Relaxed surfaces of Y5Ru2Bi (I4/mcm)

Miller indices refer to the conventional cell with roughly a = 7.8 Å, c = 13.8 Å. A slab's termination, or an adsorbate's site, needn't be the most stable one. Unless it was free, the lattice is the bulk crystal's, which may come from another functional.

A (001) slab (4 Bi, 8 Ru and 20 Y atoms), relaxed in r2SCAN with the first 16 atoms held:
32
Lattice="7.7469 0 0 0 7.7469 0 0 0 27.4373" pbc="T T F"
Y 0 0 11.092
Ru 2.786 1.087 11.092
Ru 6.66 2.786 11.092
Y 3.873 3.873 11.092
Ru 1.087 4.961 11.092
Ru 4.961 6.66 11.092
Y 5.083 1.21 12.904
Y 1.21 2.663 12.904
Y 6.537 5.083 12.904
Y 2.663 6.537 12.904
Bi 0 0 14.533
Bi 3.873 3.873 14.533
Y 2.663 1.21 16.163
Y 6.537 2.663 16.163
Y 1.21 5.083 16.163
Y 5.083 6.537 16.163
Bi 0 0 7.781
Bi 3.873 3.873 7.781
Y 5.232 1.359 9.222
Y 1.359 2.515 9.222
Y 6.388 5.232 9.222
Y 2.515 6.388 9.222
Y 0 0 17.86
Y 3.873 3.873 17.86
Ru 4.991 1.118 18.102
Ru 1.118 2.756 18.102
Ru 6.629 4.991 18.102
Ru 2.756 6.629 18.102
Y 2.644 1.229 19.699
Y 6.517 2.644 19.699
Y 1.229 5.103 19.699
Y 5.103 6.517 19.699

A (001) slab (8 Bi, 16 Ru and 40 Y atoms), relaxed in r2SCAN:
64
Lattice="7.7469 0 0 0 15.4938 0 0 0 29.0668" pbc="T T F"
Bi 7.732 0.042 7.744
Bi 3.859 3.832 7.744
Y 5.265 1.367 9.224
Y 1.391 2.506 9.224
Y 6.371 5.093 9.249
Y 2.497 14.274 9.249
Y 2.63 6.34 9.33
Y 5.058 8.976 9.348
Y 1.185 10.392 9.348
Y 6.503 13.027 9.33
Ru 2.754 8.852 10.945
Ru 6.628 10.515 10.945
Ru 5.016 6.691 11.008
Ru 1.143 12.676 11.008
Y 7.745 0.053 11.134
Ru 2.854 0.986 11.096
Ru 6.728 2.887 11.096
Y 3.872 3.82 11.134
Ru 0.969 4.98 11.054
Ru 4.843 14.388 11.054
Y 0.009 7.741 11.165
Y 3.882 11.627 11.165
Y 5.094 1.194 12.893
Y 1.22 2.679 12.893
Y 6.516 5.097 12.936
Y 2.681 6.523 12.855
Y 5.061 8.941 12.873
Y 1.188 10.426 12.873
Y 6.554 12.844 12.855
Y 2.642 14.271 12.936
Bi 3.873 3.876 14.533
Bi 0 7.781 14.533
Bi 3.873 11.586 14.533
Bi 0 15.491 14.533
Y 1.231 5.097 16.131
Y 5.105 14.271 16.131
Y 2.653 1.194 16.174
Y 6.527 2.679 16.174
Y 5.066 6.523 16.212
Y 2.686 8.941 16.194
Y 6.559 10.426 16.194
Y 1.193 12.844 16.212
Y 0.001 0.053 17.933
Y 3.875 3.82 17.933
Y 7.738 7.741 17.901
Y 3.864 11.627 17.901
Ru 4.892 0.986 17.971
Ru 1.019 2.887 17.971
Ru 6.778 4.98 18.013
Ru 2.904 14.388 18.013
Ru 2.73 6.691 18.059
Ru 4.993 8.852 18.121
Ru 1.119 10.515 18.121
Ru 6.604 12.676 18.059
Y 5.117 6.34 19.737
Y 2.688 8.976 19.719
Y 6.562 10.392 19.719
Y 1.243 13.027 19.737
Y 2.482 1.367 19.843
Y 6.356 2.506 19.843
Y 1.376 5.093 19.818
Y 5.25 14.274 19.818
Bi 0.014 0.042 21.323
Bi 3.888 3.832 21.323
